Relaxed surfaces of WO3 (P4/nmm)

Miller indices refer to the conventional cell with roughly a = 5.3 Å, c = 3.9 Å. A slab's termination, or an adsorbate's site, needn't be the most stable one. Unless it was free, the lattice is the bulk crystal's, which may come from another functional.

A (001) slab (18 O and 6 W atoms), relaxed in r2SCAN:
24
Lattice="5.3 0 0 0 5.3 0 0 0 26.7166" pbc="T T F"
O 3.975 3.975 7.257
W 3.975 3.975 8.939
O 0.023 0.023 9.242
O 2.627 0.023 9.242
O 0.023 2.627 9.242
O 2.627 2.627 9.242
W 1.325 1.325 9.671
O 3.975 3.975 11.313
O 1.325 1.325 11.391
W 3.975 3.975 13.042
O 0 0 13.358
O 2.65 0 13.358
O 0 2.65 13.358
O 2.65 2.65 13.358
W 1.325 1.325 13.675
O 3.975 3.975 15.326
O 1.325 1.325 15.404
W 3.975 3.975 17.046
O 2.673 2.673 17.474
O 5.277 2.673 17.474
O 2.673 5.277 17.474
O 5.277 5.277 17.474
W 1.325 1.325 17.777
O 1.325 1.325 19.46

A (001) slab (30 O and 10 W atoms), relaxed in r2SCAN with the first 12 atoms held:
40
Lattice="5.3 0 0 0 5.3 0 0 0 34.6573" pbc="T T F"
W 1.325 1.325 13.637
O 3.975 3.975 15.311
O 1.325 1.325 15.376
W 3.975 3.975 17.05
O 0 0 17.329
O 2.65 0 17.329
O 0 2.65 17.329
O 2.65 2.65 17.329
W 1.325 1.325 17.607
O 1.325 1.325 19.347
O 3.975 3.975 19.281
W 3.975 3.975 21.02
O 3.975 3.975 7.267
W 3.975 3.975 8.95
O 0.024 0.024 9.246
O 2.626 0.024 9.246
O 0.024 2.626 9.246
O 2.626 2.626 9.246
W 1.325 1.325 9.671
O 3.975 3.975 11.313
O 1.325 1.325 11.392
W 3.975 3.975 13.048
O 0.002 0.002 13.34
O 2.648 0.002 13.34
O 0.002 2.648 13.34
O 2.648 2.648 13.34
O 2.652 2.652 21.317
O 5.298 2.652 21.317
O 2.652 5.298 21.317
O 5.298 5.298 21.317
W 1.325 1.325 21.61
O 1.325 1.325 23.344
O 3.975 3.975 23.265
W 3.975 3.975 24.986
O 2.674 2.674 25.411
O 5.276 2.674 25.411
O 2.674 5.276 25.411
O 5.276 5.276 25.411
W 1.325 1.325 25.708
O 1.325 1.325 27.391
